Relaxed structures from a DFT study of these cases:
- tetrakis(dimethylamido)molybdenum adsorbed on wurtzite CoO(0001) with 5.7 bridging OH per nm² (a model of cobalt's native oxide)
- the reaction O-H* + Mo(NMe2)4 → O-Mo(NMe2)3* + HNMe2 (Mo(NMe2)4 = tetrakis(dimethylamido)molybdenum) on wurtzite CoO(0001) with 5.7 bridging OH per nm² (a model of cobalt's native oxide)
- the reaction Mo(NMe2)4 → Mo(NMe2)3* + NMe2* (with further changes of bonds; Mo(NMe2)4 = tetrakis(dimethylamido)molybdenum) on wurtzite CoO(0001) with 5.7 bridging OH per nm² (a model of cobalt's native oxide)

They can include metastable forms and reference structures, such as a clean host or a free molecule. Learned potentials proposed many of the starting structures, and made any amorphous part.

A slab (C8Co48H40MoN4O56), relaxed in r2SCAN+rVV10 with the first 40 atoms held:
157
Lattice="12.7368 0 0 -6.3684 11.0304 0 0 0 30" pbc="T T F"
H 1.754 0.906 6.001
H 8.122 0.905 6.001
H 0.161 3.662 6
H 6.529 3.664 6.001
H -1.429 6.42 6.001
H 4.937 6.42 6.001
H -3.023 9.176 6.001
H 3.343 9.178 6.001
O 1.616 0.842 6.953
O 7.983 0.842 6.953
O 4.662 0.851 7.036
O 11.029 0.853 7.035
O 0.023 3.598 6.952
O 3.07 3.609 7.035
O 6.391 3.6 6.953
O 9.437 3.61 7.036
O -1.568 6.356 6.953
O 1.477 6.366 7.036
O 4.799 6.357 6.953
O 7.845 6.368 7.035
O -3.161 9.113 6.953
O -0.115 9.124 7.035
O 3.206 9.114 6.953
O 6.253 9.126 7.036
Co -0.131 1.685 7.573
Co 6.238 1.686 7.574
Co -1.722 4.443 7.574
Co 4.645 4.444 7.574
Co -3.314 7.199 7.574
Co 3.053 7.201 7.574
Co -4.906 9.958 7.574
Co 1.46 9.959 7.574
Co 3.228 1.888 7.74
Co 9.595 1.89 7.74
Co 1.635 4.645 7.739
Co 8.002 4.647 7.74
Co 0.044 7.403 7.741
Co 6.411 7.405 7.74
Co -1.55 10.16 7.74
Co 4.818 10.162 7.739
O 0.021 1.767 9.523
O 6.36 1.813 9.501
O 4.739 4.523 9.517
O -1.61 4.573 9.513
O 3.144 7.293 9.506
O -3.221 7.381 9.536
O -4.824 10.103 9.543
O 1.55 10.077 9.502
O 3.192 1.869 9.706
O 9.587 1.899 9.695
O 1.628 4.613 9.702
O 7.993 4.663 9.704
O 0.011 7.37 9.699
O 6.384 7.388 9.695
O -1.63 10.133 9.712
O 4.761 10.137 9.688
Co 7.962 0.897 10.101
Co -0.008 3.632 10.096
Co 6.371 3.654 10.123
Co -1.638 6.422 10.131
Co 4.759 6.382 10.082
Co 3.143 9.142 10.109
Co 1.609 0.883 10.275
Co -3.263 9.198 10.275
Co -0.017 9.227 10.338
Co 4.792 0.972 10.367
Co 11.166 0.954 10.356
Co 3.195 3.687 10.443
Co 9.571 3.737 10.397
Co 1.595 6.45 10.389
Co 7.974 6.503 10.407
Co 6.353 9.235 10.38
O 8.048 0.699 11.997
O 0.014 3.439 12.005
O 6.458 3.503 12.031
O -1.621 6.249 12.048
O 4.806 6.217 11.984
O 3.136 8.91 12.007
O 1.82 0.789 12.207
O -3.292 9.127 12.231
O 11.112 0.952 12.338
O 4.871 1.055 12.326
O -0.045 9.246 12.326
O 3.151 3.743 12.437
O 9.533 3.773 12.392
O 1.533 6.464 12.385
O 7.948 6.579 12.411
O 6.242 9.258 12.355
Co 0.147 1.662 12.739
Co 6.614 1.748 12.815
Co 9.441 1.852 12.834
Co -1.438 4.486 12.815
Co 4.938 4.482 12.795
Co 3.302 7.173 12.809
Co -0.163 7.358 12.831
Co 1.689 9.982 12.803
Co 4.508 10.081 12.822
Co -1.708 10.208 12.778
Co 1.416 4.559 12.862
Co 7.829 4.668 12.867
Co -3.038 7.333 12.877
Co 6.17 7.362 12.861
Co -4.83 10.105 13.083
Co 3.218 1.879 13.176
O 8.046 1.948 14.239
O 6.352 4.826 14.201
O 4.676 7.353 14.245
O 3.048 10.217 14.216
O -0.049 4.669 14.254
O -1.555 7.496 14.265
O 1.045 1.904 14.463
O -2.679 10.606 14.46
H 0.684 2.716 14.843
H 7.98 2.699 14.838
H -0.163 5.444 14.817
H 6.195 5.58 14.781
H -2.866 9.724 14.792
H 2.915 11.004 14.758
H 4.508 8.043 14.894
H -1.452 8.198 14.915
H 5.395 9.712 14.942
H 5.713 2.717 15.011
H 12.143 0.409 15.089
N -5.279 10.155 15.122
H 5.381 0.969 15.21
N 3.671 2.21 15.177
H 2.334 3.85 15.319
H 4.042 4.296 15.252
H 6.991 8.094 15.295
H -4.027 8.44 15.372
C 6.051 10.442 15.429
C 5.082 1.972 15.508
C 3.331 3.558 15.648
C -5.008 8.821 15.672
Mo 2.338 0.729 15.89
H 5.852 10.375 16.506
H 5.259 2.083 16.586
H 0.665 3.392 16.553
H -2.462 9 16.581
H 3.371 3.623 16.745
H -0.735 2.338 16.831
H -5.06 8.804 16.77
H -1.018 10.026 16.754
C 0.266 2.612 17.199
C -2.005 9.786 17.182
N 1.148 1.458 17.276
N -2.856 10.958 17.273
H 0.133 3.054 18.194
H -1.83 9.356 18.177
H -0.269 0.464 18.49
C 0.805 0.699 18.474
C 3.896 0.68 18.463
H 4.976 0.883 18.47
H 3.37 1.633 18.506
H -5.006 10.795 18.516
H 3.675 0.116 19.381
H 1.016 1.277 19.384

A slab (C8Co48H40MoN4O56, net moment 2 μB), relaxed in r2SCAN+rVV10 with the first 40 atoms held:
157
Lattice="12.7368 0 0 -6.3684 11.0304 0 0 0 30" pbc="T T F"
H 1.754 0.906 6.001
H 8.122 0.905 6.001
H 0.161 3.662 6
H 6.529 3.664 6.001
H -1.429 6.42 6.001
H 4.937 6.42 6.001
H -3.023 9.176 6.001
H 3.343 9.178 6.001
O 1.616 0.842 6.953
O 7.983 0.842 6.953
O 4.662 0.851 7.036
O 11.029 0.853 7.035
O 0.023 3.598 6.952
O 3.07 3.609 7.035
O 6.391 3.6 6.953
O 9.437 3.61 7.036
O -1.568 6.356 6.953
O 1.477 6.366 7.036
O 4.799 6.357 6.953
O 7.845 6.368 7.035
O -3.161 9.113 6.953
O -0.115 9.124 7.035
O 3.206 9.114 6.953
O 6.253 9.126 7.036
Co -0.131 1.685 7.573
Co 6.238 1.686 7.574
Co -1.722 4.443 7.574
Co 4.645 4.444 7.574
Co -3.314 7.199 7.574
Co 3.053 7.201 7.574
Co -4.906 9.958 7.574
Co 1.46 9.959 7.574
Co 3.228 1.888 7.74
Co 9.595 1.89 7.74
Co 1.635 4.645 7.739
Co 8.002 4.647 7.74
Co 0.044 7.403 7.741
Co 6.411 7.405 7.74
Co -1.55 10.16 7.74
Co 4.818 10.162 7.739
O 6.334 1.774 9.517
O -0.034 1.86 9.54
O 4.765 4.533 9.508
O -1.641 4.637 9.523
O 3.144 7.277 9.512
O -3.249 7.416 9.513
O 1.553 10.05 9.511
O -4.875 10.193 9.523
O 3.249 1.806 9.706
O 9.549 1.913 9.699
O 1.637 4.537 9.701
O 7.965 4.672 9.701
O 0.055 7.305 9.705
O 6.359 7.429 9.69
O -1.551 10.08 9.704
O 4.723 10.175 9.689
Co 7.947 0.87 10.11
Co 6.368 3.622 10.121
Co 4.763 6.383 10.104
Co -1.658 6.488 10.147
Co 3.143 9.119 10.132
Co -3.274 9.267 10.128
Co 1.568 0.983 10.246
Co -0.059 3.709 10.185
Co 6.324 9.28 10.348
Co 4.813 0.882 10.424
Co 11.136 0.99 10.364
Co 3.241 3.639 10.402
Co 9.553 3.76 10.383
Co 1.634 6.364 10.405
Co 7.951 6.526 10.369
Co 0.03 9.146 10.376
O 8.039 0.661 12.01
O 6.484 3.43 12.026
O 4.851 6.212 12.004
O 3.175 8.894 12.033
O -3.383 9.373 12.045
O -0.167 3.75 12.132
O -1.775 6.573 12.07
O 1.655 1.091 12.188
O 6.213 9.33 12.334
O 4.883 0.783 12.418
O 11.071 1.01 12.36
O 3.33 3.611 12.38
O 9.522 3.816 12.383
O 1.676 6.284 12.4
O 7.891 6.608 12.359
O 0.052 9.046 12.376
Co 6.578 1.674 12.815
Co -0.011 1.92 12.772
Co 9.377 1.894 12.837
Co 1.57 4.365 12.824
Co 5.017 4.472 12.801
Co 7.821 4.688 12.824
Co 3.359 7.157 12.85
Co 6.167 7.43 12.85
Co -3.246 7.594 12.825
Co 1.711 9.939 12.825
Co 4.494 10.135 12.849
Co -4.913 10.303 12.814
Co -1.613 4.805 12.873
Co -0.035 7.156 12.858
Co -1.657 9.928 12.858
Co 3.281 1.775 13.127
O 7.97 1.978 14.242
O 6.427 4.829 14.207
O 3.05 10.238 14.238
O -0.675 5.91 14.276
O 4.743 7.448 14.26
O -2.324 8.647 14.263
O 0.988 2.701 14.373
O -4.342 10.704 14.649
H 7.851 2.76 14.794
H 0.336 3.25 14.828
H 6.287 5.612 14.754
H -1.727 8.144 14.829
H 2.904 11.02 14.783
H 10.994 1.589 14.92
H 4.597 8.192 14.855
H -3.667 10.043 14.876
H 5.615 10.037 14.919
H -0.071 5.584 14.95
H 5.625 1.337 15.051
N 3.584 1.938 15.147
H 3.287 4.03 15.093
H 4.475 0.017 15.329
H 4.975 3.538 15.255
C 4.689 1.062 15.56
C 3.95 3.297 15.557
Mo 1.658 1.312 16.02
C 11.356 1.537 15.966
H 1.626 4.524 16.038
C 5.802 10.317 15.973
N -0.231 0.682 16.112
H -1.147 2.555 16.286
H 6.607 9.682 16.335
H 4.886 10.083 16.534
H 4.883 1.141 16.636
H 10.513 1.175 16.571
H 3.892 3.422 16.648
H -4.157 9.366 16.675
C 1.161 4.271 16.991
H 0.119 4.643 16.988
N 1.212 2.852 17.251
H -2.555 9.634 17.381
N 2.518 0.271 17.467
C -3.626 9.869 17.479
H 1.682 4.845 17.773
H -3.964 9.438 18.432
C 0.577 2.583 18.528
H -0.464 2.942 18.534
C 3.179 0.862 18.617
H 3.125 1.947 18.584
H 4.238 0.568 18.653
H 0.564 1.516 18.737
H 1.092 3.1 19.351
H 2.723 0.51 19.554

A slab (C8Co48H40MoN4O56), relaxed in r2SCAN+rVV10 with the first 40 atoms held:
157
Lattice="12.7368 0 0 -6.3684 11.0304 0 0 0 30" pbc="T T F"
H 1.754 0.906 6.001
H 8.122 0.905 6.001
H 0.161 3.662 6
H 6.529 3.664 6.001
H -1.429 6.42 6.001
H 4.937 6.42 6.001
H -3.023 9.176 6.001
H 3.343 9.178 6.001
O 1.616 0.842 6.953
O 7.983 0.842 6.953
O 4.662 0.851 7.036
O 11.029 0.853 7.035
O 0.023 3.598 6.952
O 3.07 3.609 7.035
O 6.391 3.6 6.953
O 9.437 3.61 7.036
O -1.568 6.356 6.953
O 1.477 6.366 7.036
O 4.799 6.357 6.953
O 7.845 6.368 7.035
O -3.161 9.113 6.953
O -0.115 9.124 7.035
O 3.206 9.114 6.953
O 6.253 9.126 7.036
Co -0.131 1.685 7.573
Co 6.238 1.686 7.574
Co -1.722 4.443 7.574
Co 4.645 4.444 7.574
Co -3.314 7.199 7.574
Co 3.053 7.201 7.574
Co -4.906 9.958 7.574
Co 1.46 9.959 7.574
Co 3.228 1.888 7.74
Co 9.595 1.89 7.74
Co 1.635 4.645 7.739
Co 8.002 4.647 7.74
Co 0.044 7.403 7.741
Co 6.411 7.405 7.74
Co -1.55 10.16 7.74
Co 4.818 10.162 7.739
O 6.348 1.782 9.518
O -0.083 1.904 9.512
O 4.759 4.531 9.518
O -1.674 4.659 9.515
O 3.165 7.293 9.515
O -3.262 7.414 9.511
O 1.572 10.055 9.514
O -4.855 10.178 9.51
O 3.251 1.794 9.705
O 9.54 1.923 9.703
O 1.659 4.549 9.705
O 7.947 4.675 9.704
O 0.068 7.308 9.705
O 6.358 7.432 9.7
O -1.524 10.069 9.704
O 4.76 10.199 9.698
Co 7.951 0.871 10.134
Co 1.521 0.996 10.13
Co 6.361 3.624 10.148
Co -0.071 3.751 10.139
Co 4.768 6.379 10.129
Co -1.66 6.506 10.136
Co 3.175 9.142 10.127
Co -3.252 9.263 10.125
Co 4.833 0.873 10.402
Co 11.128 1.015 10.388
Co 3.242 3.627 10.404
Co 9.536 3.769 10.393
Co 1.65 6.384 10.4
Co 7.947 6.525 10.385
Co 0.059 9.145 10.395
Co 6.349 9.285 10.369
O 8.046 0.67 12.039
O 1.427 1.092 12.046
O 4.862 6.187 12.035
O 3.261 8.947 12.031
O -3.338 9.362 12.038
O 6.455 3.428 12.057
O -0.159 3.846 12.056
O -1.746 6.612 12.052
O 4.904 0.783 12.403
O 11.086 1.078 12.389
O 3.316 3.528 12.407
O 9.494 3.837 12.394
O 1.724 6.293 12.401
O 7.909 6.595 12.383
O 0.129 9.051 12.395
O 6.294 9.352 12.362
Co -1.628 4.835 12.846
Co 3.395 7.204 12.837
Co 6.197 7.44 12.842
Co -3.219 7.594 12.844
Co -4.83 10.33 12.811
Co 3.16 1.622 12.888
Co 6.579 1.673 12.863
Co 9.375 1.919 12.862
Co -0.038 2.067 12.854
Co 1.588 4.388 12.874
Co 4.978 4.443 12.853
Co 7.781 4.683 12.868
Co -0.003 7.152 12.876
Co -1.599 9.914 12.87
Co 1.793 9.953 12.853
Co 4.586 10.193 12.856
O 2.519 0.278 14.216
O 0.927 3.11 14.241
O 4.79 7.552 14.243
O -2.242 8.63 14.244
O 7.975 1.971 14.273
O 6.355 4.803 14.263
O -0.668 5.881 14.251
O 3.173 10.26 14.262
H 9.397 0.002 14.821
H -0.089 5.392 14.845
H 6.215 5.597 14.795
H -1.657 8.127 14.821
H 4.645 8.332 14.792
H -3.268 10.78 14.777
H 7.856 2.729 14.856
H 1.445 2.719 14.958
H 5.333 2.708 15.022
H 3.306 5.906 15.174
H 3.783 1.915 15.428
H 1.907 4.875 15.576
H 5.321 1.104 15.782
C 4.809 2.079 15.762
C 2.531 5.698 15.928
H 1.907 6.603 15.998
H 0.974 0.775 16.458
H -0.322 2.939 16.587
H 6.689 3.648 16.84
H 4.756 6.689 17.006
N 4.808 2.699 17.074
N 3.112 5.361 17.215
H 2.529 0.695 17.292
C 1.531 1.136 17.333
N 1.627 2.591 17.325
C 0.309 3.204 17.445
C 6.16 2.979 17.534
H 0.402 4.292 17.472
H 6.744 2.051 17.611
C 3.957 6.434 17.718
Mo 3.246 3.538 17.846
H 3.367 7.345 17.886
H 1.021 0.769 18.235
H -0.21 2.877 18.358
H 6.133 3.449 18.519
H 4.412 6.142 18.667
H 4.493 1.728 19.834
N 3.418 3.526 19.774
H 2.27 5.256 20.056
C 3.993 2.417 20.517
C 2.706 4.447 20.644
H 3.231 1.859 21.079
H 4.735 2.778 21.243
H 1.9 3.947 21.2
H 3.388 4.889 21.384

A slab (C8Co48H40MoN4O56, net moment 2 μB), relaxed in r2SCAN+rVV10 with the first 40 atoms held:
157
Lattice="12.7368 0 0 -6.3684 11.0304 0 0 0 30" pbc="T T F"
H 1.754 0.906 6.001
H 8.122 0.905 6.001
H 0.161 3.662 6
H 6.529 3.664 6.001
H -1.429 6.42 6.001
H 4.937 6.42 6.001
H -3.023 9.176 6.001
H 3.343 9.178 6.001
O 1.616 0.842 6.953
O 7.983 0.842 6.953
O 4.662 0.851 7.036
O 11.029 0.853 7.035
O 0.023 3.598 6.952
O 3.07 3.609 7.035
O 6.391 3.6 6.953
O 9.437 3.61 7.036
O -1.568 6.356 6.953
O 1.477 6.366 7.036
O 4.799 6.357 6.953
O 7.845 6.368 7.035
O -3.161 9.113 6.953
O -0.115 9.124 7.035
O 3.206 9.114 6.953
O 6.253 9.126 7.036
Co -0.131 1.685 7.573
Co 6.238 1.686 7.574
Co -1.722 4.443 7.574
Co 4.645 4.444 7.574
Co -3.314 7.199 7.574
Co 3.053 7.201 7.574
Co -4.906 9.958 7.574
Co 1.46 9.959 7.574
Co 3.228 1.888 7.74
Co 9.595 1.89 7.74
Co 1.635 4.645 7.739
Co 8.002 4.647 7.74
Co 0.044 7.403 7.741
Co 6.411 7.405 7.74
Co -1.55 10.16 7.74
Co 4.818 10.162 7.739
O 6.354 1.779 9.515
O -0.084 1.899 9.512
O 4.759 4.535 9.515
O -1.674 4.658 9.513
O 3.163 7.291 9.515
O -3.264 7.415 9.511
O 1.575 10.049 9.516
O -4.86 10.179 9.51
O 3.248 1.794 9.704
O 9.541 1.918 9.703
O 1.657 4.553 9.703
O 7.947 4.678 9.702
O 0.061 7.31 9.704
O 6.358 7.438 9.701
O -1.519 10.068 9.701
O 4.766 10.194 9.701
Co 7.954 0.864 10.139
Co 1.519 0.993 10.137
Co 6.361 3.624 10.137
Co -0.07 3.747 10.131
Co 4.769 6.384 10.13
Co -1.663 6.505 10.14
Co 3.179 9.139 10.131
Co -3.252 9.268 10.117
Co 4.835 0.873 10.393
Co 11.128 1.011 10.394
Co 3.241 3.632 10.395
Co 9.535 3.767 10.385
Co 1.643 6.389 10.4
Co 7.945 6.528 10.387
Co 0.059 9.143 10.403
Co 6.354 9.286 10.39
O 8.05 0.663 12.045
O 6.452 3.422 12.042
O -0.154 3.844 12.046
O 4.862 6.18 12.033
O 3.285 8.938 12.034
O -3.336 9.373 12.025
O 1.435 1.098 12.054
O -1.757 6.602 12.054
O 4.908 0.784 12.393
O 11.087 1.075 12.394
O 3.312 3.542 12.394
O 9.487 3.829 12.384
O 1.705 6.302 12.396
O 7.899 6.589 12.385
O 0.14 9.057 12.403
O 6.324 9.349 12.389
Co -0.038 2.075 12.85
Co -1.636 4.82 12.832
Co 3.385 7.184 12.845
Co -3.226 7.592 12.831
Co 1.817 9.943 12.85
Co -4.799 10.348 12.84
Co 3.179 1.643 12.871
Co 6.577 1.675 12.854
Co 9.372 1.915 12.866
Co 1.58 4.403 12.875
Co 4.982 4.437 12.853
Co 7.777 4.675 12.862
Co -0.033 7.168 12.924
Co 6.187 7.431 12.858
Co -1.594 9.914 12.87
Co 4.608 10.185 12.861
O 2.537 0.358 14.245
O 0.949 3.108 14.25
O -0.644 5.812 14.227
O -2.262 8.633 14.187
O 7.953 1.996 14.267
O 6.36 4.75 14.264
O 4.776 7.505 14.254
O 3.196 10.243 14.269
H 1.538 2.604 14.822
H 7.807 2.774 14.818
H -0.052 5.314 14.8
H 6.218 5.521 14.825
H 4.638 8.279 14.812
H -3.235 10.883 14.81
H 3.068 11.011 14.837
H 1.868 6.693 15.027
H -1.904 8.282 15.025
H 0.304 9.425 15.337
H -0.939 10.638 15.698
H 7.145 0.034 15.816
H -3.391 6.447 15.775
H 2.123 8.262 15.827
C 2.063 7.186 16.001
C 0.054 10.258 16.004
H -3.913 8.822 16.221
H 3.052 6.842 16.33
H 0.886 4.799 16.516
H -1.994 5.721 16.559
C -2.78 6.467 16.692
N -2.203 7.784 16.898
N 1.05 6.874 16.976
C -3.236 8.791 17.086
H -2.788 9.781 17.198
C 1.041 5.481 17.368
N 0.081 9.839 17.39
H -3.431 6.162 17.528
Mo -0.404 7.944 17.742
H 1.986 5.191 17.849
H 5.089 0.32 18.018
H -3.843 8.588 17.981
H 0.236 5.285 18.089
H 6.804 0.726 18.164
C -0.286 10.934 18.264
H -0.304 10.614 19.304
H -2.013 6.467 19.653
N -0.449 7.863 19.704
H 1.209 9.098 20.035
C -1.251 6.841 20.344
C 0.596 8.371 20.569
H -0.647 5.984 20.684
H 1.259 7.567 20.922
H -1.774 7.242 21.222
H 0.172 8.86 21.457

A slab (C8Co48H40MoN4O56), relaxed in r2SCAN+rVV10 with the first 40 atoms held:
157
Lattice="12.7368 0 0 -6.3684 11.0304 0 0 0 30" pbc="T T F"
H 1.754 0.906 6.001
H 8.122 0.905 6.001
H 0.161 3.662 6
H 6.529 3.664 6.001
H -1.429 6.42 6.001
H 4.937 6.42 6.001
H -3.023 9.176 6.001
H 3.343 9.178 6.001
O 1.616 0.842 6.953
O 7.983 0.842 6.953
O 4.662 0.851 7.036
O 11.029 0.853 7.035
O 0.023 3.598 6.952
O 3.07 3.609 7.035
O 6.391 3.6 6.953
O 9.437 3.61 7.036
O -1.568 6.356 6.953
O 1.477 6.366 7.036
O 4.799 6.357 6.953
O 7.845 6.368 7.035
O -3.161 9.113 6.953
O -0.115 9.124 7.035
O 3.206 9.114 6.953
O 6.253 9.126 7.036
Co -0.131 1.685 7.573
Co 6.238 1.686 7.574
Co -1.722 4.443 7.574
Co 4.645 4.444 7.574
Co -3.314 7.199 7.574
Co 3.053 7.201 7.574
Co -4.906 9.958 7.574
Co 1.46 9.959 7.574
Co 3.228 1.888 7.74
Co 9.595 1.89 7.74
Co 1.635 4.645 7.739
Co 8.002 4.647 7.74
Co 0.044 7.403 7.741
Co 6.411 7.405 7.74
Co -1.55 10.16 7.74
Co 4.818 10.162 7.739
O 6.329 1.775 9.52
O -0.083 1.896 9.519
O 4.771 4.541 9.508
O -1.66 4.646 9.518
O 3.171 7.296 9.514
O -3.258 7.405 9.51
O 1.574 10.058 9.513
O -4.859 10.161 9.506
O 3.244 1.797 9.696
O 9.534 1.919 9.704
O 1.651 4.549 9.706
O 7.957 4.678 9.701
O 0.064 7.319 9.702
O 6.366 7.434 9.701
O -1.527 10.089 9.706
O 4.762 10.199 9.701
Co 7.938 0.874 10.135
Co 1.53 0.979 10.121
Co 6.368 3.622 10.131
Co 4.776 6.384 10.129
Co -1.656 6.496 10.131
Co 3.175 9.146 10.13
Co -3.247 9.258 10.114
Co -0.066 3.738 10.164
Co 4.81 0.89 10.438
Co 11.12 1.013 10.396
Co 3.252 3.629 10.385
Co 9.54 3.768 10.395
Co 1.648 6.391 10.382
Co 7.951 6.524 10.393
Co 0.052 9.159 10.391
Co 6.348 9.282 10.383
O 8.011 0.671 12.04
O 1.45 1.023 12.028
O 6.484 3.427 12.034
O 4.878 6.185 12.033
O -1.729 6.593 12.045
O 3.257 8.949 12.034
O -3.328 9.333 12.024
O -0.129 3.819 12.1
O 4.822 0.823 12.435
O 11.059 1.08 12.404
O 3.361 3.559 12.359
O 9.515 3.843 12.392
O 1.715 6.311 12.382
O 7.913 6.59 12.391
O 0.114 9.074 12.389
O 6.288 9.343 12.376
Co 6.522 1.672 12.848
Co -0.011 2.003 12.789
Co 1.628 4.402 12.828
Co 5.013 4.437 12.844
Co 3.402 7.198 12.823
Co -3.203 7.577 12.841
Co -4.811 10.296 12.825
Co 9.334 1.922 12.863
Co 7.8 4.674 12.868
Co -1.598 4.838 12.872
Co -0.002 7.179 12.873
Co 6.197 7.432 12.86
Co -1.621 9.944 12.864
Co 1.786 9.957 12.852
Co 4.582 10.19 12.865
Co 3.063 1.705 13.086
O 1.351 2.82 14.065
O -2.234 8.625 14.241
O 2.564 0.155 14.27
O 7.908 1.986 14.259
O 6.38 4.746 14.269
O -0.671 5.942 14.267
O 4.773 7.508 14.253
O 3.163 10.257 14.267
H -3.2 10.593 14.736
H 7.759 2.764 14.81
H 10.667 3.56 14.775
H 6.239 5.523 14.822
H -1.636 8.112 14.796
H 4.629 8.283 14.809
H 3.02 11.029 14.827
H 2.117 6.392 14.937
H 1.376 2.725 15.036
H -0.146 5.584 14.997
H -0.9 2.304 15.264
H 2.627 4.728 15.323
C 11.01 2.923 15.617
C 2.381 5.701 15.755
H 10.163 2.267 15.868
H 3.29 6.107 16.219
H 1.2 0.443 16.261
H 3.336 1.755 16.256
H -2.744 5.257 16.399
H 0.569 7.547 16.414
N 1.309 5.58 16.724
N -1.333 3.716 16.761
N 1.478 2.387 17.033
C 0.905 1.043 17.131
C 2.936 2.325 17.106
H 3.36 3.33 17.076
H -0.184 1.103 17.167
C -2.432 4.566 17.197
C 0.919 6.892 17.226
Mo 0.458 3.986 17.463
H 9.43 3.962 17.476
H 1.766 7.398 17.711
H 1.255 0.527 18.036
H 3.272 1.828 18.026
H 0.116 6.797 17.961
H -2.135 5.154 18.069
N 0.372 4.173 19.387
H 2.177 5.236 19.494
H -1.374 3.041 19.618
C -0.594 3.494 20.231
C 1.449 4.768 20.16
H -0.125 2.705 20.836
H 1.973 4.024 20.777
H 1.063 5.542 20.837
H -1.07 4.2 20.927

A slab (C8Co48H40MoN4O56, net moment 0.5 μB), relaxed in r2SCAN+rVV10 with the first 40 atoms held:
157
Lattice="12.7368 0 0 -6.3684 11.0304 0 0 0 30" pbc="T T F"
H 1.754 0.906 6.001
H 8.122 0.905 6.001
H 0.161 3.662 6
H 6.529 3.664 6.001
H -1.429 6.42 6.001
H 4.937 6.42 6.001
H -3.023 9.176 6.001
H 3.343 9.178 6.001
O 1.616 0.842 6.953
O 7.983 0.842 6.953
O 4.662 0.851 7.036
O 11.029 0.853 7.035
O 0.023 3.598 6.952
O 3.07 3.609 7.035
O 6.391 3.6 6.953
O 9.437 3.61 7.036
O -1.568 6.356 6.953
O 1.477 6.366 7.036
O 4.799 6.357 6.953
O 7.845 6.368 7.035
O -3.161 9.113 6.953
O -0.115 9.124 7.035
O 3.206 9.114 6.953
O 6.253 9.126 7.036
Co -0.131 1.685 7.573
Co 6.238 1.686 7.574
Co -1.722 4.443 7.574
Co 4.645 4.444 7.574
Co -3.314 7.199 7.574
Co 3.053 7.201 7.574
Co -4.906 9.958 7.574
Co 1.46 9.959 7.574
Co 3.228 1.888 7.74
Co 9.595 1.89 7.74
Co 1.635 4.645 7.739
Co 8.002 4.647 7.74
Co 0.044 7.403 7.741
Co 6.411 7.405 7.74
Co -1.55 10.16 7.74
Co 4.818 10.162 7.739
O -0.032 1.835 9.533
O 6.33 1.774 9.518
O 4.734 4.522 9.52
O -1.642 4.628 9.532
O 3.199 7.319 9.491
O -3.227 7.386 9.526
O 1.543 10.045 9.513
O -4.857 10.171 9.525
O 3.235 1.828 9.718
O 9.538 1.908 9.698
O 1.644 4.556 9.693
O 7.955 4.657 9.704
O 0.01 7.31 9.692
O 6.382 7.418 9.693
O -1.551 10.093 9.706
O 4.742 10.178 9.687
Co 7.938 0.863 10.116
Co 6.348 3.622 10.124
Co -0.044 3.694 10.141
Co 4.781 6.377 10.101
Co 3.149 9.149 10.137
Co -3.253 9.244 10.125
Co 1.57 0.961 10.24
Co -1.658 6.459 10.229
Co 1.645 6.423 10.298
Co 6.332 9.27 10.348
Co 4.801 0.895 10.421
Co 11.128 0.989 10.362
Co 3.212 3.649 10.448
Co 9.547 3.752 10.386
Co 7.966 6.506 10.381
Co 0.022 9.138 10.397
O 8.013 0.654 12.02
O 6.437 3.426 12.033
O 4.871 6.193 12
O 3.208 8.935 12.036
O -3.372 9.316 12.048
O -0.043 3.659 12.07
O 1.649 1.018 12.188
O 1.759 6.392 12.248
O -1.753 6.496 12.181
O 6.204 9.308 12.332
O 4.834 0.807 12.421
O 11.054 1.024 12.354
O 9.505 3.794 12.391
O 7.912 6.577 12.378
O 0.039 9.07 12.383
O 3.218 3.649 12.458
Co 6.545 1.667 12.815
Co 0.008 1.87 12.79
Co 9.352 1.882 12.848
Co 4.968 4.458 12.816
Co 1.532 4.571 12.843
Co -1.555 4.678 12.805
Co 7.796 4.658 12.846
Co 0.008 7.155 12.811
Co 3.399 7.193 12.832
Co 6.19 7.406 12.842
Co -1.668 9.939 12.844
Co 1.717 9.931 12.832
Co -4.906 10.234 12.813
Co -3.219 7.555 12.865
Co 4.514 10.158 12.867
Co 3.222 1.774 13.146
O -0.009 5.375 14.057
O 7.935 1.97 14.247
O 6.381 4.78 14.229
O 4.773 7.437 14.254
O -2.327 8.677 14.29
O 3.067 10.253 14.254
O 0.814 2.367 14.523
O -4.438 10.537 14.699
H 9.262 0.012 14.782
H 7.805 2.752 14.797
H 0.383 3.172 14.838
H 6.24 5.566 14.769
H 4.655 8.19 14.842
H -1.685 8.279 14.887
H -3.712 9.915 14.885
H 5.534 1.266 15.034
H -0.046 5.588 14.992
H 10.919 1.362 15.101
N 3.478 1.808 15.184
H 3.114 3.891 15.163
H 4.821 3.454 15.25
H -1.941 10.945 15.345
C 4.619 0.966 15.567
C 3.817 3.176 15.593
H 6.403 9.441 15.645
H 4.704 9.85 15.978
Mo 1.551 1.086 16.079
C 11.286 1.269 16.137
N 12.437 0.399 16.232
H 1.468 4.274 16.151
C 5.738 10.019 16.295
H -1.197 2.275 16.476
H 4.842 1.056 16.637
H 10.456 0.896 16.749
H 3.805 3.29 16.687
H -4.404 9.132 16.711
C 1.077 4 17.128
H 0.034 4.356 17.204
H -2.722 9.305 17.246
H 5.851 9.633 17.317
N 1.156 2.576 17.359
N 2.458 0.005 17.472
C -3.763 9.593 17.458
H 1.651 4.561 17.88
H -4.019 9.174 18.441
H 4.257 0.214 18.555
C 3.212 0.552 18.586
H 3.202 1.639 18.568
C 0.599 2.273 18.666
H -0.448 2.604 18.728
H 0.627 1.204 18.859
H 2.797 0.207 19.544
H 1.146 2.795 19.465
